Relaxed structures: Immm LiC(011) on Pca21 ZrO2(100)

4 cells of LiC(011) on 2 of ZrO2(100), with [01-1] along [011]; the film is strained by +0.3% and −0.2% in the plane and +0.5% along its normal. The learned potential PET-MAD placed the film on the substrate, for up to three pairs of terminations. DFT then relaxed up to 6 Å on each side of the interface, with the rest of the substrate held and the rest of the film rigid, and the same atoms of each slab alone.

The interface (48 C, 48 Li, 56 O and 28 Zr atoms), relaxed in r2SCAN+rVV10:
180
Lattice="5.0641 5.0854 0 -5.0641 5.0854 0 0 0 53.76" pbc="T T F"
O 0.026 3.837 7.343
O 0.026 8.922 7.343
O -2.555 6.23 7.526
O 2.509 6.23 7.526
Zr 1.216 2.555 8.293
Zr 1.216 7.64 8.293
Zr -1.234 5.036 8.449
Zr 3.831 5.036 8.449
O -2.325 3.485 9.148
O 2.74 3.485 9.148
O 0.097 1.267 9.405
O 0.097 6.352 9.405
O 0.111 3.8 9.942
O 0.111 8.885 9.942
O -2.299 5.948 10.271
O 2.765 5.948 10.271
Zr -1.213 2.543 10.89
Zr -1.213 7.628 10.89
Zr -3.875 5.065 11.178
Zr 1.19 5.065 11.178
O -2.859 3.311 11.773
O 2.206 3.311 11.773
O -0.178 1.264 12.191
O -0.178 6.349 12.191
O -0.184 3.803 12.513
O -0.184 8.888 12.513
O -2.889 5.795 12.984
O 2.175 5.795 12.984
Zr 1.179 2.551 13.52
Zr 1.179 7.636 13.52
Zr -1.179 5.094 13.844
Zr 3.885 5.094 13.844
O -2.175 3.252 14.38
O 2.889 3.252 14.38
O 0.195 1.272 14.908
O 0.195 6.357 14.908
O 0.195 3.814 15.092
O 0.195 8.9 15.092
O -2.175 5.795 15.62
O 2.889 5.795 15.62
Zr -1.179 2.551 16.156
Zr -1.179 7.636 16.156
Zr -3.885 5.094 16.48
Zr 1.179 5.094 16.48
O -2.889 3.252 17.016
O 2.175 3.252 17.016
O -0.195 1.272 17.544
O -0.195 6.357 17.544
O -0.195 3.814 17.728
O -0.195 8.9 17.728
O -2.889 5.795 18.256
O 2.175 5.795 18.256
Zr 1.179 2.551 18.792
Zr 1.179 7.636 18.792
Zr -1.179 5.094 19.116
Zr 3.885 5.094 19.116
O -2.175 3.252 19.652
O 2.889 3.252 19.652
O 0.182 1.267 20.126
O 0.189 6.35 20.129
O 0.177 8.902 20.444
O 0.168 3.821 20.452
O -2.2 5.842 20.865
O 2.866 5.841 20.89
Zr -1.19 2.524 21.449
Zr -1.199 7.616 21.457
Zr -3.861 5.1 21.765
Zr 1.198 5.099 21.755
O -2.807 3.345 22.337
O 2.231 3.359 22.302
O -0.078 1.327 22.697
O -0.089 6.392 22.701
O -0.145 8.985 23.222
O -0.098 3.875 23.306
O -2.688 5.962 23.493
O 2.288 5.973 23.569
Zr 1.31 2.484 24.118
Zr 1.175 7.632 24.088
Zr -1.188 5.065 24.507
Zr 3.813 5.168 24.501
O 2.787 3.458 25.018
O -2.704 3.777 25.082
O 0.064 1.399 25.261
O -0.072 6.564 25.321
Li -1.363 7.701 26.494
C -0.619 4.124 26.839
Li -2.97 4.342 26.868
C 3.067 5.383 26.873
Li 0.794 5.876 26.885
Li -0.267 1.784 26.997
C -2.916 6.55 27.328
C 0.729 8.147 27.643
C -0.91 3.719 27.99
C 2.757 5.119 28.057
C -3.66 6.174 28.259
C 0.061 7.369 28.348
Li 1.338 3.365 28.59
Li -1.365 5.887 28.74
Li 2.441 7.264 28.688
Li -0.153 9.773 28.719
Li -1.163 3.527 30.308
Li 2.55 4.859 30.321
Li -3.806 6.063 30.402
Li -0.007 7.314 30.461
C -1.486 5.782 30.842
C 1.056 3.275 30.857
C 2.333 7.105 30.875
C -0.249 9.66 30.86
C 0.47 2.714 31.814
C -2.062 5.257 31.814
C 1.737 6.528 31.814
C -0.795 9.071 31.814
Li -1.048 1.135 32.248
Li -3.58 3.678 32.248
Li 0.218 4.949 32.248
Li -2.314 7.492 32.248
Li 0.29 2.487 33.963
Li -2.242 5.03 33.963
Li 1.556 6.301 33.963
Li -0.976 8.844 33.963
C 0.03 4.725 34.401
C 3.828 5.997 34.401
C -2.502 7.268 34.401
C 1.296 8.539 34.401
C -0.538 4.244 35.404
C 3.26 5.515 35.404
C -3.07 6.787 35.404
C 0.728 8.058 35.404
Li -2.056 2.665 35.839
Li 1.742 3.936 35.839
Li -4.588 5.208 35.839
Li -0.79 6.479 35.839
Li -0.718 4.017 37.553
Li 3.08 5.289 37.553
Li -3.25 6.56 37.553
Li 0.548 7.831 37.553
C -2.245 2.441 37.991
C 1.554 3.712 37.991
C -4.777 4.984 37.991
C -0.979 6.255 37.991
C 0.986 3.231 38.994
C -1.546 5.774 38.994
C 2.252 7.045 38.994
C -0.28 9.588 38.994
Li -0.533 1.652 39.429
Li -3.065 4.195 39.429
Li 0.733 5.466 39.429
Li -1.799 8.009 39.429
Li 0.805 3.005 41.143
Li -1.727 5.547 41.143
Li 2.071 6.819 41.143
Li -0.461 9.361 41.143
C -0.721 1.428 41.581
C -3.253 3.971 41.581
C 0.545 5.242 41.581
C -1.987 7.785 41.581
C -0.035 4.667 42.524
C 3.763 5.938 42.524
C -2.567 7.209 42.524
C 1.231 8.481 42.524
Li -1.546 3.143 42.998
Li 2.252 4.414 42.998
Li -4.078 5.686 42.998
Li -0.28 6.957 42.998
Li -0.214 4.497 44.709
Li 3.584 5.768 44.709
Li -2.746 7.04 44.709
Li 1.053 8.311 44.709
C -1.716 2.985 45.192
C 2.082 4.256 45.192
C -4.248 5.527 45.192
C -0.45 6.799 45.192
C -2.338 2.353 46.071
C 1.46 3.625 46.071
C -4.87 4.896 46.071
C -1.072 6.167 46.071
Li -0.01 2.148 46.449
Li -2.542 4.691 46.449
Li 1.256 5.962 46.449
Li -1.276 8.505 46.449

The strained slab of Immm LiC(011) alone (48 C and 48 Li atoms), relaxed in r2SCAN+rVV10:
96
Lattice="5.0641 5.0854 0 -5.0641 5.0854 0 0 0 33.6" pbc="T T F"
Li -0.288 2.007 7.041
Li -2.82 4.55 7.04
Li 0.978 5.821 7.041
Li -1.554 8.364 7.041
C -0.488 4.349 7.43
C 3.31 5.621 7.431
C -3.02 6.892 7.431
C 0.778 8.164 7.431
C -1.119 3.711 8.302
C 2.679 4.982 8.302
C -3.651 6.254 8.302
C 0.147 7.525 8.302
Li 1.187 3.483 8.793
Li -1.345 6.026 8.793
Li 2.454 7.297 8.793
Li -0.079 9.84 8.793
Li -1.282 3.553 10.492
Li 2.516 4.824 10.492
Li -3.814 6.095 10.492
Li -0.016 7.367 10.492
C 1.006 3.304 10.966
C -1.526 5.846 10.966
C 2.272 7.118 10.966
C -0.26 9.66 10.966
C 0.427 2.734 11.915
C -2.105 5.277 11.915
C 1.693 6.548 11.915
C -0.839 9.091 11.915
Li -1.091 1.155 12.35
Li -3.623 3.697 12.35
Li 0.175 4.969 12.35
Li -2.357 7.512 12.35
Li 0.247 2.507 14.064
Li -2.285 5.05 14.064
Li 1.513 6.321 14.064
Li -1.019 8.864 14.064
C -0.013 4.745 14.502
C 3.785 6.016 14.502
C -2.546 7.288 14.502
C 1.252 8.559 14.502
C -0.581 4.264 15.506
C 3.217 5.535 15.506
C -3.114 6.806 15.506
C 0.685 8.078 15.506
Li -2.1 2.685 15.94
Li 1.699 3.956 15.94
Li -4.632 5.228 15.94
Li -0.834 6.499 15.94
Li -0.762 4.037 17.655
Li 3.037 5.309 17.655
Li -3.294 6.58 17.655
Li 0.504 7.851 17.655
C -2.288 2.461 18.093
C 1.51 3.732 18.093
C -4.82 5.004 18.093
C -1.022 6.275 18.093
C 0.942 3.251 19.096
C -1.59 5.794 19.096
C 2.208 7.065 19.096
C -0.324 9.608 19.096
Li -0.576 1.672 19.531
Li -3.108 4.215 19.531
Li 0.69 5.486 19.531
Li -1.842 8.029 19.531
Li 0.762 3.025 21.245
Li -1.77 5.567 21.245
Li 2.028 6.838 21.245
Li -0.504 9.381 21.245
C -0.764 1.448 21.683
C -3.296 3.991 21.683
C 0.502 5.262 21.683
C -2.03 7.805 21.683
C -0.078 4.687 22.626
C 3.72 5.958 22.626
C -2.611 7.229 22.626
C 1.188 8.501 22.626
Li -1.589 3.163 23.1
Li 2.209 4.434 23.1
Li -4.122 5.706 23.1
Li -0.323 6.977 23.1
Li -0.257 4.517 24.811
Li 3.541 5.788 24.811
Li -2.789 7.059 24.811
Li 1.009 8.331 24.811
C -1.76 3.004 25.294
C 2.039 4.276 25.294
C -4.292 5.547 25.294
C -0.494 6.819 25.294
C 1.417 3.645 26.173
C -1.115 6.187 26.173
C 2.683 7.459 26.173
C 0.151 10.001 26.173
Li -0.053 2.168 26.55
Li -2.585 4.711 26.55
Li 1.213 5.982 26.55
Li -1.319 8.525 26.55
